Relaxed structures from a DFT study of the I2 stacking fault on (0001) in a random wurtzite Ga0.833Al0.167N alloy

They can include metastable forms and reference structures, such as a clean host or a free molecule. Learned potentials proposed many of the starting structures, and made any amorphous part.

The alloy (Al12Ga60N72), relaxed in r2SCAN:
144
Lattice="9.5101 -5.4907 0 0 10.9813 0 1.585 -0.9151 15.4769" pbc="T T T"
Al 6.333 -1.834 0.318
Ga 9.501 -1.83 0.32
Ga 1.592 0.902 0.33
Ga 4.76 0.897 0.325
Ga 7.928 0.909 0.312
Ga 3.17 3.664 0.327
Ga 6.344 3.665 0.338
Ga 9.516 3.66 0.336
Ga 1.585 6.424 0.307
Ga 4.748 6.43 0.315
Ga 7.919 6.408 0.334
Al 3.176 9.146 0.314
N 6.337 -1.844 2.217
N 3.125 9.173 2.218
N 9.513 -1.841 2.265
N 1.592 0.872 2.281
N 4.765 0.916 2.273
N 7.93 0.916 2.259
N 3.177 3.663 2.274
N 6.383 3.685 2.287
N 9.504 3.708 2.299
N 1.571 6.419 2.259
N 4.746 6.415 2.261
N 7.925 6.356 2.287
Ga 9.515 -3.678 2.898
Ga 4.745 -0.931 2.881
Ga 7.918 -0.923 2.889
Ga 3.171 1.825 2.905
Ga 6.349 1.84 2.911
Ga 9.499 1.852 2.912
Ga 1.584 4.583 2.9
Ga 4.769 4.583 2.911
Al 7.93 4.573 2.917
Ga 3.16 7.34 2.89
Ga 6.346 7.311 2.905
Al 1.582 10.061 2.877
N 9.516 -3.665 4.845
N 4.759 -0.931 4.836
N 7.922 -0.925 4.837
N 1.589 4.588 4.85
N 7.881 4.551 4.831
N 3.163 7.327 4.838
N 1.583 10.066 4.779
N 3.185 1.838 4.855
N 6.38 1.85 4.866
N 9.457 1.861 4.869
N 4.798 4.601 4.864
N 6.346 7.263 4.863
Ga 7.924 -2.756 5.482
Ga 3.165 -0.008 5.47
Ga 6.341 0.002 5.478
Ga 9.502 0.01 5.484
Ga 1.588 2.751 5.487
Ga 4.773 2.757 5.497
Al 7.912 2.764 5.488
Ga 3.185 5.496 5.489
Al 6.351 5.476 5.493
Ga 9.498 5.474 5.462
Ga 1.572 8.244 5.471
Ga 4.765 8.217 5.491
N 7.928 -2.749 7.428
N 3.169 -0.006 7.421
N 6.336 -0.01 7.427
N 9.509 0.003 7.435
N 1.593 2.755 7.433
N 7.876 2.778 7.392
N 3.211 5.514 7.444
N 6.303 5.466 7.405
N 9.504 5.493 7.417
N 1.578 8.241 7.419
N 4.76 8.182 7.447
N 4.792 2.771 7.454
Ga 6.338 -1.842 8.075
Ga 9.509 -1.831 8.087
Ga 1.583 0.918 8.07
Ga 4.756 0.921 8.064
Ga 7.918 0.933 8.058
Ga 3.18 3.672 8.081
Al 6.339 3.676 8.055
Ga 9.494 3.659 8.056
Ga 1.596 6.407 8.064
Al 4.768 6.39 8.059
Ga 7.905 6.396 8.063
Ga 3.176 9.139 8.066
N 7.919 -4.534 10.018
N 6.383 -1.857 10.026
N 9.51 -1.874 10.046
N 3.176 -1.832 10.014
N 4.761 0.909 10.01
N 7.93 0.915 10.007
N 1.587 0.96 10.022
N 3.127 3.645 10.036
N 6.339 3.672 9.952
N 9.51 3.67 10.003
N 1.585 6.403 10.008
N 4.753 6.397 9.952
Ga 9.507 -5.474 10.64
Al 7.935 -2.746 10.638
Ga 3.166 0.004 10.647
Ga 6.346 -0.014 10.647
Al 1.577 2.747 10.643
Ga 4.754 2.751 10.633
Ga 7.917 2.753 10.636
Ga 6.335 5.498 10.642
Ga 4.768 8.222 10.644
Ga 9.515 -0.013 10.653
Ga 3.174 5.494 10.655
Ga 1.584 8.234 10.652
N 7.927 -2.743 12.533
N 1.587 2.747 12.541
N 3.171 -0.015 12.593
N 6.346 -0.012 12.596
N 9.555 0.022 12.607
N 4.755 2.749 12.58
N 7.917 2.753 12.58
N 3.173 5.542 12.618
N 6.292 5.517 12.599
N 9.503 5.489 12.587
N 1.585 8.194 12.602
N 4.759 8.188 12.595
Ga 7.915 -4.567 13.22
Ga 6.342 -1.851 13.232
Ga 9.509 -1.832 13.214
Ga 1.585 0.918 13.219
Ga 4.757 0.914 13.224
Ga 7.935 0.917 13.223
Ga 3.164 3.675 13.209
Ga 6.335 3.672 13.226
Ga 9.515 3.655 13.222
Al 1.594 6.408 13.219
Al 4.744 6.409 13.227
Ga 3.174 9.13 13.23
N 1.579 6.411 15.117
N 4.752 6.453 15.129
N 7.928 -4.532 15.174
N 6.342 -1.881 15.196
N 9.465 -1.857 15.17
N 1.59 0.909 15.167
N 4.76 0.912 15.169
N 7.922 0.917 15.168
N 3.164 3.666 15.159
N 6.343 3.673 15.171
N 9.515 3.663 15.165
N 3.211 9.124 15.181

The alloy (Al12Ga60N72), relaxed in r2SCAN:
144
Lattice="9.5101 -5.4907 0 0 10.9813 0 -1.585 -0.9151 15.4764" pbc="T T T"
Ga 7.921 -4.569 0.329
Al 3.177 -1.84 0.318
Al 6.333 -1.83 0.315
Ga 1.593 0.901 0.335
Ga 4.757 0.897 0.323
Ga 7.925 0.912 0.315
Ga -0.008 3.662 0.324
Ga 3.168 3.662 0.328
Ga 6.34 3.667 0.341
Ga 1.588 6.422 0.306
Ga 4.748 6.427 0.319
Ga 0.009 9.15 0.331
N 3.128 -1.82 2.225
N 6.341 -1.834 2.211
N 7.93 -4.616 2.28
N 1.593 0.868 2.289
N 4.759 0.915 2.267
N 7.923 0.925 2.265
N 0.004 3.654 2.272
N 3.173 3.658 2.271
N 6.378 3.69 2.292
N 1.578 6.413 2.254
N 4.75 6.408 2.267
N 0 9.197 2.291
Ga 6.349 -3.661 2.889
Al 1.586 -0.928 2.881
Ga 4.746 -0.93 2.876
Ga 7.919 -0.915 2.893
Ga 0.008 1.816 2.904
Ga 3.17 1.823 2.914
Ga 6.335 1.844 2.913
Ga 1.588 4.583 2.911
Ga 4.757 4.577 2.924
Al 7.936 4.578 2.891
Ga -0.003 7.34 2.899
Ga 3.164 7.328 2.904
N 6.346 -3.663 4.838
N 1.593 -0.93 4.785
N 4.754 -0.929 4.828
N 7.925 -0.906 4.844
N 7.92 4.579 4.79
N -0.009 7.325 4.846
N 0.017 1.837 4.854
N 3.209 1.85 4.867
N 6.285 1.86 4.871
N 1.625 4.602 4.863
N 4.71 4.555 4.889
N 3.172 7.265 4.861
Ga 4.754 -2.758 5.479
Ga 7.93 -2.742 5.485
Ga 0.005 -0.011 5.462
Ga 3.169 -0.004 5.467
Ga 6.33 0.007 5.481
Ga 1.604 2.759 5.497
Al 4.741 2.758 5.498
Ga 7.909 2.754 5.473
Ga 0.01 5.494 5.489
Al 3.172 5.482 5.502
Ga 6.332 5.481 5.473
Ga 1.592 8.226 5.484
N 4.759 -2.75 7.425
N 7.935 -2.736 7.431
N 0.005 -0.007 7.415
N 3.167 -0.013 7.418
N 6.339 0.001 7.432
N 4.707 2.775 7.4
N 7.918 2.75 7.421
N 0.04 5.513 7.444
N 3.13 5.469 7.413
N 6.338 5.496 7.426
N 1.59 8.185 7.441
N 1.623 2.771 7.454
Ga 7.929 -4.573 8.07
Ga 3.169 -1.842 8.072
Ga 6.341 -1.833 8.085
Ga 1.59 0.92 8.061
Ga 4.747 0.929 8.057
Ga 7.935 0.915 8.064
Ga 0.011 3.672 8.081
Al 3.169 3.677 8.058
Ga 6.325 3.659 8.059
Al 1.595 6.393 8.059
Ga 4.735 6.397 8.066
Ga 0.007 9.139 8.065
N 7.928 -4.531 10.022
N 3.212 -1.857 10.024
N 6.34 -1.875 10.045
N 1.591 0.909 10.007
N 4.759 0.913 10.006
N 7.923 0.912 10.008
N -0.044 3.645 10.035
N 3.168 3.672 9.955
N 6.34 3.67 10.006
N 1.581 6.399 9.952
N 4.748 6.448 10.021
N 0.005 9.149 10.013
Al 4.764 -2.745 10.639
Al 7.917 -2.744 10.642
Ga -0.004 0.003 10.646
Ga 3.175 -0.014 10.647
Ga 1.583 2.75 10.632
Ga 4.746 2.752 10.635
Ga 3.164 5.499 10.641
Ga 6.338 5.508 10.64
Ga 1.597 8.223 10.643
Ga 6.343 -0.014 10.652
Ga 7.923 2.744 10.653
Ga 0.003 5.494 10.655
N 4.757 -2.742 12.534
N 7.927 -2.743 12.54
N 0.001 -0.015 12.592
N 3.176 -0.012 12.596
N 6.384 0.022 12.606
N 1.585 2.749 12.579
N 7.925 2.703 12.604
N 4.747 2.753 12.58
N 0.003 5.542 12.618
N 3.122 5.517 12.599
N 6.334 5.49 12.588
N 1.589 8.188 12.594
Ga 7.927 -4.571 13.22
Ga 3.171 -1.851 13.231
Ga 6.34 -1.831 13.214
Ga 1.586 0.914 13.224
Ga 4.764 0.918 13.223
Al 7.933 0.917 13.219
Ga -0.006 3.675 13.208
Ga 3.165 3.672 13.225
Ga 6.344 3.655 13.222
Al 1.575 6.409 13.227
Ga 4.744 6.415 13.22
Ga 0.006 9.13 13.23
N 7.919 0.917 15.118
N 1.584 6.452 15.128
N 7.933 -4.58 15.167
N 4.757 -4.531 15.174
N 3.17 -1.882 15.195
N 6.297 -1.855 15.17
N 1.588 0.911 15.168
N 4.75 0.919 15.168
N -0.006 3.665 15.157
N 3.17 3.673 15.17
N 6.344 3.664 15.166
N 0.044 9.124 15.181

The alloy (Al12Ga60N72), relaxed in r2SCAN:
144
Lattice="9.5101 -5.4907 0 0 10.9813 0 0 1.8302 15.4766" pbc="T T T"
Al 6.332 -1.833 0.32
Ga 9.502 -1.83 0.321
Ga 1.589 0.901 0.33
Ga 4.757 0.893 0.325
Ga 7.93 0.909 0.31
Ga 3.171 3.662 0.328
Ga 6.343 3.665 0.336
Ga 1.59 6.423 0.307
Ga 4.748 6.43 0.317
Ga 7.915 6.413 0.333
Al 3.176 9.145 0.316
Ga 0.006 9.151 0.334
N 6.338 -1.841 2.218
N 3.124 9.171 2.221
N 1.585 0.87 2.281
N 4.76 0.907 2.273
N 7.935 0.917 2.258
N 0.005 3.652 2.265
N 3.179 3.656 2.275
N 6.383 3.683 2.285
N 9.503 3.709 2.297
N 1.584 6.417 2.259
N 4.747 6.413 2.263
N 7.918 6.365 2.287
Ga 4.744 -0.937 2.893
Ga 7.921 -0.92 2.889
Ga 0 1.816 2.899
Ga 3.166 1.817 2.905
Ga 6.346 1.835 2.897
Ga 1.589 4.582 2.902
Ga 4.77 4.58 2.911
Al 7.927 4.579 2.906
Ga 0 7.342 2.9
Ga 3.168 7.341 2.902
Ga 6.338 7.318 2.916
Al 1.581 10.06 2.878
N 9.505 -3.655 4.847
N 7.925 -0.919 4.837
N 6.339 1.822 4.844
N 7.874 4.606 4.813
N 0.004 7.333 4.85
N 1.581 10.065 4.78
N 4.756 -0.979 4.854
N 3.174 1.821 4.855
N 1.6 4.587 4.852
N 4.797 4.598 4.865
N 3.212 7.35 4.856
N 6.296 7.302 4.882
Ga 7.909 -2.751 5.485
Ga 3.17 -0.023 5.478
Ga 6.332 -0.012 5.477
Ga 1.585 2.747 5.488
Ga 4.759 2.75 5.485
Ga 7.918 2.762 5.478
Ga 0 5.496 5.483
Ga 3.191 5.506 5.493
Al 6.338 5.501 5.484
Ga 9.501 5.482 5.457
Ga 1.6 8.246 5.481
Al 4.759 8.224 5.501
N 7.919 -2.739 7.436
N 3.171 -0.058 7.438
N 6.34 -0.006 7.424
N 1.587 2.744 7.435
N 4.753 2.736 7.433
N 7.925 2.749 7.429
N 0.007 5.5 7.43
N 6.297 5.518 7.389
N 9.505 5.487 7.409
N 4.715 8.211 7.411
N 1.626 8.259 7.437
N 3.209 5.516 7.451
Ga 6.316 -1.839 8.069
Ga 1.59 0.901 8.062
Ga 4.75 0.901 8.071
Ga 7.923 0.914 8.082
Ga -0.001 3.666 8.078
Ga 3.175 3.669 8.069
Ga 6.336 3.676 8.06
Ga 1.596 6.417 8.076
Al 4.758 6.419 8.052
Ga 7.914 6.401 8.054
Ga 0.012 9.149 8.064
Al 3.18 9.135 8.058
N 6.332 -1.787 10.022
N 1.59 0.913 10.011
N 4.796 0.888 10.023
N 7.924 0.872 10.043
N 0.002 3.707 10.028
N 3.177 3.656 10.014
N 6.346 3.66 10.009
N 1.542 6.391 10.032
N 4.755 6.417 9.951
N 7.926 6.414 10.002
N -0.001 9.148 10.007
N 3.166 9.143 9.952
Ga 7.922 -2.729 10.64
Ga 3.181 -0.014 10.643
Al 6.348 0.001 10.638
Al 9.502 0.004 10.643
Ga 1.581 2.749 10.647
Ga 4.762 2.731 10.648
Ga 3.17 5.498 10.633
Ga 6.333 5.498 10.636
Ga 4.748 8.243 10.641
Ga 7.93 2.732 10.654
Ga 9.509 5.489 10.653
Ga 1.589 8.239 10.655
N 6.342 0.004 12.533
N 0.002 5.494 12.54
N 7.917 -2.747 12.587
N 3.174 -0.048 12.594
N 1.585 2.73 12.593
N 4.761 2.733 12.596
N 7.97 2.767 12.608
N 3.17 5.495 12.58
N 6.332 5.498 12.58
N 1.588 8.287 12.618
N 4.707 8.262 12.598
N 0 10.939 12.603
Ga 6.329 -1.821 13.219
Ga 1.59 0.894 13.23
Ga 4.757 0.894 13.231
Ga 7.924 0.913 13.214
Ga 0 3.664 13.218
Ga 3.172 3.659 13.224
Ga 6.35 3.662 13.223
Ga 1.579 6.421 13.21
Ga 4.75 6.418 13.226
Ga 7.93 6.401 13.223
Al 0.01 9.153 13.22
Al 3.16 9.155 13.227
N 9.507 3.665 15.118
N 3.169 9.199 15.128
N 6.341 -1.785 15.173
N 1.627 0.888 15.181
N 4.756 0.863 15.195
N 7.88 0.888 15.17
N 0.003 3.655 15.166
N 3.174 3.656 15.169
N 6.336 3.661 15.169
N 1.581 6.411 15.159
N 4.757 6.419 15.171
N 7.93 6.411 15.166

The alloy (Al12Ga60N72), relaxed in r2SCAN:
144
Lattice="9.5101 -5.4907 0 0 10.9813 0 -1.585 0.9151 15.4765" pbc="T T T"
Ga 7.917 -4.571 0.332
Al 6.331 -1.832 0.317
Ga 1.591 0.901 0.33
Ga 4.758 0.898 0.322
Ga 7.928 0.911 0.312
Ga -0.009 3.661 0.321
Ga 3.171 3.664 0.326
Ga 6.342 3.666 0.334
Ga 1.59 6.423 0.303
Ga 4.747 6.429 0.311
Ga 0.008 9.149 0.332
Al 3.176 9.144 0.315
N 6.335 -1.838 2.215
N 3.126 9.168 2.221
N 1.589 0.87 2.281
N 4.763 0.919 2.269
N 7.931 0.919 2.261
N 0.001 3.65 2.266
N 3.179 3.663 2.273
N 6.383 3.687 2.283
N 1.583 6.413 2.252
N 4.747 6.411 2.256
N 7.921 6.36 2.287
N -0.001 9.194 2.294
Ga 4.743 -0.925 2.883
Ga 7.916 -0.92 2.892
Ga 0.001 1.812 2.9
Ga 3.168 1.826 2.905
Ga 6.347 1.842 2.907
Ga 1.585 4.581 2.902
Ga 4.77 4.583 2.916
Al 7.935 4.572 2.904
Ga 0.003 7.335 2.902
Ga 3.166 7.334 2.9
Ga 6.338 7.318 2.902
Al 1.584 10.058 2.879
N 4.75 -0.915 4.834
N 7.913 -0.919 4.838
N -0.008 1.824 4.846
N 7.895 4.55 4.807
N 1.59 4.579 4.848
N 0.009 7.314 4.849
N 1.588 10.06 4.779
N 3.175 1.842 4.852
N 6.342 1.878 4.858
N 4.8 4.602 4.874
N 3.21 7.297 4.852
N 6.296 7.297 4.857
Ga 6.329 -1.842 5.479
Ga 1.589 0.906 5.468
Ga 4.765 0.92 5.478
Ga 7.919 0.917 5.48
Ga -0.002 3.66 5.478
Ga 3.19 3.678 5.488
Al 6.346 3.672 5.457
Ga 1.598 6.409 5.499
Al 4.753 6.398 5.478
Ga 7.91 6.391 5.467
Ga 3.161 9.144 5.474
Ga -0.001 9.157 5.463
N 6.326 -1.84 7.427
N 1.592 0.915 7.419
N 4.756 0.911 7.429
N 7.924 0.908 7.428
N 0.003 3.667 7.425
N 3.174 3.717 7.443
N 6.349 3.662 7.358
N 4.708 6.386 7.385
N 7.924 6.402 7.42
N 0.042 9.129 7.422
N 3.119 9.127 7.429
N 1.62 6.429 7.463
Ga 4.762 2.757 8.049
Ga 7.929 2.752 8.043
Ga 6.323 5.49 8.037
Ga 7.926 -2.744 8.067
Ga 3.171 -0.015 8.067
Ga 6.34 -0.009 8.084
Ga 1.598 2.752 8.056
Ga 0.01 5.5 8.076
Al 3.167 5.507 8.056
Al 1.58 8.228 8.057
Ga 4.731 8.223 8.057
Ga 0.005 10.972 8.058
N 4.748 -2.702 10.016
N 7.928 -2.699 10.022
N 0.005 0 10.008
N 3.217 -0.03 10.022
N 6.342 -0.049 10.046
N 1.595 2.739 10.005
N 4.767 2.741 10.001
N 7.92 2.745 9.992
N -0.045 5.473 10.033
N 3.167 5.502 9.953
N 6.338 5.502 9.99
N 1.574 8.233 9.95
Ga 6.337 -3.643 10.637
Al 4.765 -0.918 10.645
Ga -0.002 1.835 10.644
Ga 3.181 1.815 10.644
Ga 1.583 4.58 10.633
Ga 4.748 4.582 10.63
Ga 7.922 4.576 10.646
Ga 3.16 7.331 10.637
Ga 1.597 10.056 10.643
Al 7.917 -0.915 10.65
Ga 6.347 1.814 10.651
Ga -0.002 7.325 10.651
N 4.757 -0.912 12.537
N 7.926 -0.913 12.544
N 0 1.816 12.591
N 3.177 1.819 12.593
N 6.385 1.851 12.605
N 7.924 4.533 12.598
N 1.584 4.58 12.579
N 4.747 4.583 12.575
N 3.12 7.348 12.595
N 6.332 7.319 12.585
N 0.001 7.373 12.614
N 1.588 10.02 12.593
Ga 4.743 -2.738 13.218
Ga 7.925 -2.743 13.219
Ga 3.171 -0.02 13.231
Ga 6.339 -0.001 13.215
Ga 1.587 2.744 13.222
Ga 4.766 2.748 13.22
Al 7.933 2.748 13.217
Ga -0.006 5.506 13.208
Ga 3.165 5.503 13.22
Ga 6.344 5.485 13.219
Al 1.573 8.241 13.223
Ga 0.004 10.961 13.227
N 7.921 2.749 15.116
N 1.584 8.284 15.124
N 7.929 -2.752 15.167
N 4.757 -2.7 15.172
N 3.17 -0.05 15.195
N 6.295 -0.025 15.17
N 1.589 2.742 15.167
N 4.752 2.748 15.165
N -0.005 5.495 15.157
N 3.172 5.503 15.165
N 6.346 5.494 15.163
N 0.042 10.954 15.179

The alloy (Al12Ga60N72), relaxed in r2SCAN:
144
Lattice="9.5101 -5.4907 0 0 10.9813 0 0 -1.8302 15.4765" pbc="T T T"
Ga 7.916 -4.571 0.332
Al 3.177 -1.837 0.317
Al 6.332 -1.832 0.318
Ga 9.501 -1.83 0.321
Ga 1.591 0.901 0.33
Ga 4.758 0.898 0.322
Ga 7.928 0.911 0.311
Ga 3.171 3.664 0.325
Ga 6.342 3.666 0.333
Ga 1.59 6.422 0.303
Ga 4.748 6.428 0.311
Ga 0.007 9.15 0.332
N 3.128 -1.811 2.223
N 6.336 -1.837 2.215
N 7.919 -4.622 2.287
N 1.588 0.871 2.281
N 4.763 0.921 2.267
N 7.931 0.92 2.26
N 0.001 3.649 2.266
N 3.18 3.662 2.272
N 6.382 3.688 2.281
N 9.508 3.705 2.295
N 1.584 6.411 2.253
N 4.747 6.411 2.256
Ga 6.338 -3.663 2.902
Al 1.584 -0.922 2.88
Ga 4.746 -0.921 2.883
Ga 7.917 -0.92 2.891
Ga -0.001 1.811 2.9
Ga 3.168 1.826 2.905
Ga 6.347 1.844 2.907
Ga 1.587 4.577 2.903
Ga 4.769 4.582 2.917
Al 7.931 4.572 2.905
Ga 0.004 7.335 2.9
Ga 3.167 7.334 2.898
N 9.497 -3.671 4.846
N 1.588 -0.921 4.781
N 4.757 -0.905 4.835
N 7.917 -0.917 4.838
N 7.885 4.549 4.808
N 1.593 4.57 4.85
N 0.013 7.317 4.846
N 3.211 7.3 4.849
N 6.293 -3.681 4.857
N 3.172 1.841 4.851
N 6.344 1.882 4.858
N 4.796 4.602 4.876
Ga 7.904 -4.593 5.468
Ga 3.169 -1.833 5.466
Ga 6.333 -1.84 5.48
Ga 9.507 -1.836 5.48
Ga 1.586 0.907 5.468
Ga 4.766 0.93 5.484
Ga 7.923 0.921 5.474
Ga 3.191 3.672 5.499
Al 6.339 3.672 5.47
Ga 9.505 3.67 5.457
Ga 1.602 6.405 5.486
Al 4.751 6.398 5.476
N 7.91 -4.587 7.419
N 3.172 -1.826 7.417
N 6.337 -1.834 7.43
N 1.589 0.917 7.418
N 7.932 0.913 7.421
N 4.76 0.967 7.44
N 6.299 3.64 7.379
N 0 3.653 7.429
N 1.629 6.379 7.439
N 4.705 6.379 7.38
N 0.001 9.155 7.412
N 3.209 3.681 7.464
Ga 7.911 2.754 8.044
Ga 6.311 5.481 8.047
Ga 4.75 -2.768 8.056
Ga 7.924 -2.756 8.079
Ga -0.001 0.006 8.065
Ga 3.181 0.007 8.057
Ga 6.338 0.004 8.063
Ga 1.598 2.752 8.071
Al 4.758 2.759 8.051
Ga 0.011 5.49 8.061
Al 3.175 5.483 8.054
Ga 1.587 8.228 8.058
N 4.754 2.756 9.95
N 3.163 5.488 9.948
N 4.798 -2.778 10.013
N 7.926 -2.794 10.043
N 3.179 -0.006 10.005
N 6.348 -0.006 10.012
N 9.508 -0.002 10.006
N 0.002 0.05 10.02
N 1.541 2.727 10.03
N 7.924 2.762 9.996
N 6.331 5.537 10.007
N 1.588 8.238 10.008
Al 6.348 -3.662 10.641
Al 9.502 -3.658 10.649
Ga 1.581 -0.908 10.644
Ga 4.762 -0.934 10.645
Ga 3.17 1.835 10.632
Ga 6.334 1.837 10.631
Ga 9.506 1.831 10.649
Ga 4.748 4.585 10.635
Ga 7.92 4.598 10.636
Ga 3.18 7.31 10.641
Ga 7.931 -0.933 10.655
Ga 1.588 4.578 10.652
N 6.341 -3.657 12.534
N 0.002 1.832 12.543
N 1.585 -0.93 12.591
N 4.76 -0.93 12.594
N 7.971 -0.895 12.608
N 3.17 1.833 12.578
N 6.333 1.837 12.576
N 1.589 4.626 12.615
N 4.707 4.602 12.593
N 7.917 4.575 12.584
N -0.001 7.279 12.601
N 3.173 7.274 12.592
Ga 4.755 -2.767 13.232
Ga 7.924 -2.748 13.215
Ga 0 0.003 13.219
Ga 3.172 -0.002 13.222
Ga 6.35 0.001 13.219
Ga 7.929 2.74 13.219
Ga 1.58 2.76 13.208
Ga 4.751 2.757 13.219
Al 0.01 5.492 13.218
Al 3.16 5.495 13.223
Ga 6.328 5.499 13.218
Ga 1.589 8.215 13.228
N 9.506 0.003 15.117
N 3.169 5.539 15.125
N 6.342 -5.445 15.172
N 4.755 -2.796 15.195
N 7.88 -2.771 15.17
N 0.004 -0.007 15.167
N 3.173 -0.003 15.167
N 6.337 0.002 15.164
N 1.58 2.749 15.157
N 7.931 2.749 15.163
N 4.757 2.758 15.164
N 1.628 8.209 15.18

The alloy (Al12Ga60N72), relaxed in r2SCAN:
144
Lattice="9.5101 -5.4907 0 0 10.9813 0 1.585 0.9151 15.4763" pbc="T T T"
Al 6.332 -1.832 0.316
Ga 9.5 -1.831 0.322
Ga 1.59 0.901 0.331
Ga 4.759 0.898 0.322
Ga 7.927 0.91 0.312
Ga 3.171 3.664 0.327
Ga 6.342 3.666 0.334
Ga 9.518 3.66 0.331
Ga 1.59 6.422 0.304
Ga 4.747 6.428 0.312
Ga 7.917 6.41 0.331
Al 3.176 9.144 0.316
N 6.336 -1.838 2.213
N 3.127 9.166 2.222
N 9.508 -1.842 2.267
N 1.587 0.869 2.282
N 4.764 0.92 2.268
N 7.929 0.919 2.262
N 3.18 3.662 2.274
N 6.381 3.689 2.282
N 9.509 3.705 2.294
N 1.583 6.412 2.253
N 4.747 6.411 2.256
N 7.92 6.361 2.284
Ga 9.508 -3.681 2.903
Ga 4.745 -0.924 2.88
Ga 7.914 -0.92 2.895
Ga 3.168 1.824 2.902
Ga 6.346 1.846 2.911
Ga 9.511 1.845 2.898
Ga 1.584 4.578 2.9
Ga 4.769 4.585 2.919
Al 7.933 4.574 2.902
Ga 3.168 7.332 2.902
Ga 6.339 7.318 2.901
Al 1.586 10.057 2.881
N 4.755 -0.911 4.828
N 7.91 -0.918 4.843
N 3.173 1.836 4.847
N 9.516 1.826 4.843
N 1.586 4.571 4.844
N 7.89 4.553 4.803
N 1.593 10.056 4.784
N 9.497 -3.673 4.851
N 6.342 1.887 4.865
N 4.796 4.606 4.879
N 3.212 7.292 4.857
N 6.297 7.3 4.853
Ga 6.327 -1.842 5.485
Ga 9.504 -1.835 5.48
Ga 1.588 0.904 5.469
Ga 4.766 0.922 5.475
Ga 7.92 0.921 5.48
Ga 3.187 3.672 5.479
Al 6.344 3.682 5.469
Ga 9.505 3.669 5.453
Ga 1.593 6.404 5.482
Al 4.759 6.401 5.488
Ga 7.904 6.389 5.476
Ga 3.173 9.143 5.473
N 6.295 -1.857 7.439
N 9.499 -1.838 7.427
N 1.589 0.911 7.421
N 4.766 0.916 7.425
N 7.925 0.914 7.43
N 3.177 3.669 7.427
N 6.346 3.719 7.377
N 9.517 3.667 7.405
N 1.586 6.402 7.43
N 4.79 6.428 7.403
N 7.883 6.384 7.436
N 3.211 9.125 7.428
Ga 4.776 2.757 8.046
Ga 7.918 2.76 8.045
Al 6.326 5.499 8.041
Al 4.753 8.218 8.048
Ga 7.906 -2.753 8.068
Ga 3.179 -0.011 8.06
Ga 6.342 -0.016 8.071
Ga 9.51 -0.006 8.083
Ga 1.589 2.749 8.066
Ga 3.186 5.504 8.067
Ga 9.501 5.496 8.056
Ga 1.592 8.241 8.055
N 6.329 5.497 9.941
N 4.743 8.226 9.944
N 7.919 -2.701 10.024
N 3.176 -0.002 10.01
N 6.386 -0.032 10.025
N 9.51 -0.047 10.046
N 4.767 2.74 9.997
N 7.928 2.743 9.998
N 1.589 2.793 10.021
N 3.126 5.475 10.026
N 9.511 5.504 10.005
N 1.579 8.235 10.002
Ga 9.509 -3.64 10.643
Ga 4.767 -0.931 10.641
Al 7.936 -0.916 10.649
Ga 3.17 1.835 10.64
Ga 6.348 1.814 10.644
Ga 9.512 1.817 10.65
Al 1.578 4.578 10.647
Ga 4.75 4.578 10.631
Ga 7.914 4.584 10.627
Ga 6.331 7.327 10.633
Ga 3.168 7.323 10.653
Ga 1.583 10.066 10.652
N 7.928 -0.911 12.539
N 1.588 4.579 12.542
N 9.505 -3.661 12.589
N 4.759 -0.964 12.592
N 3.172 1.816 12.588
N 6.346 1.818 12.593
N 9.555 1.853 12.604
N 4.754 4.579 12.577
N 7.917 4.583 12.573
N 6.291 7.346 12.592
N 3.172 7.372 12.615
N 1.585 10.024 12.603
Ga 7.913 -2.737 13.218
Ga 3.176 -0.021 13.227
Ga 6.341 -0.02 13.231
Ga 9.511 0 13.215
Ga 1.587 2.749 13.219
Ga 4.757 2.744 13.222
Ga 7.935 2.749 13.219
Ga 3.165 5.506 13.209
Ga 6.335 5.503 13.219
Ga 9.514 5.485 13.219
Al 1.593 8.238 13.218
Al 4.745 8.239 13.223
N 1.58 8.239 15.117
N 4.754 8.284 15.124
N 7.926 -2.7 15.171
N 6.34 -0.05 15.195
N 3.213 -0.027 15.179
N 9.466 -0.025 15.17
N 1.59 2.739 15.166
N 4.758 2.742 15.168
N 7.922 2.748 15.164
N 3.165 5.494 15.158
N 6.342 5.503 15.164
N 9.515 5.494 15.163
